Relaxed point defects in BaZn2O3 (Immm)

Each is one defect in a periodic cell, named by the atoms that it adds and removes. Nearby atoms may have rearranged, and its site needn't be the most stable one. Unless it was free, the lattice is the bulk crystal's, which may come from another functional.

One O vacancy (Ba15O44Zn30), relaxed in r2SCAN:
89
Lattice="0 0 -10.4695 8.8279 -6.4655 5.2348 -17.6558 0 0" pbc="T T T"
Zn -8.834 -2.151 -8.49
Zn -5.291 -2.151 -8.49
Zn 1.766 -2.205 -8.477
Zn -12.384 -2.129 -8.505
Zn -1.741 -2.129 -8.505
O -12.448 0 -8.199
O -8.829 0 -8.219
O -5.296 0 -8.219
O -1.677 0 -8.199
O -14.141 -2.193 -7.493
O -7.062 -2.166 -7.469
O 0.017 -2.193 -7.493
O -10.611 -2.136 -7.498
O -3.514 -2.136 -7.498
Zn -17.404 0 -7.248
Zn -14.376 0 -7.248
Zn -10.632 0 -7.227
Zn -7.062 0 -7.213
Zn -3.492 0 -7.227
Ba -12.375 -2.132 -5.262
Ba -1.749 -2.132 -5.262
O -7.062 -4.372 -5.206
O -10.598 -4.307 -5.249
O -3.527 -4.307 -5.249
O 0.002 -4.314 -5.234
O 3.529 -4.314 -5.234
Ba 1.766 -2.173 -5.203
Ba -8.839 -2.147 -5.24
Ba -5.285 -2.147 -5.24
O -14.113 0 -5.242
O -10.585 0 -5.243
O -7.062 0 -5.241
O -3.54 0 -5.243
O -0.012 0 -5.242
Zn -10.569 -4.337 -3.27
Zn -3.556 -4.337 -3.27
Zn -0.006 -4.315 -3.255
Zn 3.537 -4.315 -3.255
Zn -14.124 0 -3.274
Zn -10.601 0 -3.263
Zn -7.062 0 -3.263
Zn -3.523 0 -3.263
Zn -0.001 0 -3.274
Zn -7.062 -4.26 -3.243
O -14.123 -2.163 -2.976
O -0.002 -2.163 -2.976
O -10.596 -2.149 -3.006
O -7.062 -2.134 -3.009
O -3.529 -2.149 -3.006
O -8.811 -4.273 -2.258
O -5.313 -4.273 -2.258
O -1.783 -4.33 -2.263
O 5.314 -4.33 -2.263
O -15.89 0 -2.263
O 1.766 -4.299 -2.234
O -12.364 0 -2.249
O -8.833 0 -2.241
O -5.292 0 -2.241
O -1.761 0 -2.249
Zn -12.344 -2.169 -1.993
Zn -1.78 -2.169 -1.993
Zn 1.766 -2.158 -1.967
Zn -8.834 -2.14 -1.982
Zn -5.291 -2.14 -1.982
Ba -14.088 0 -0.07
Ba -0.036 0 -0.07
Ba -10.577 -4.333 -0.027
Ba -7.062 -4.293 0.032
Ba -3.548 -4.333 -0.027
Ba -0.012 -4.319 -0.005
Ba 3.543 -4.319 -0.005
O -12.355 -2.159 -0.014
O -8.826 -2.152 0
O -5.299 -2.152 0
O -1.77 -2.159 -0.014
O 1.766 -2.094 0.029
Ba -10.589 0 0.001
Ba -7.062 0 0.001
Ba -3.536 0 0.001
O -1.768 -4.316 2.229
O 1.766 -4.331 2.226
O 5.299 -4.316 2.229
O -8.83 -4.302 2.259
O -5.295 -4.302 2.259
Zn -10.608 -4.297 3.241
Zn -3.516 -4.297 3.241
Zn -7.062 -4.307 3.268
Zn -0.006 -4.325 3.253
Zn 3.537 -4.325 3.253
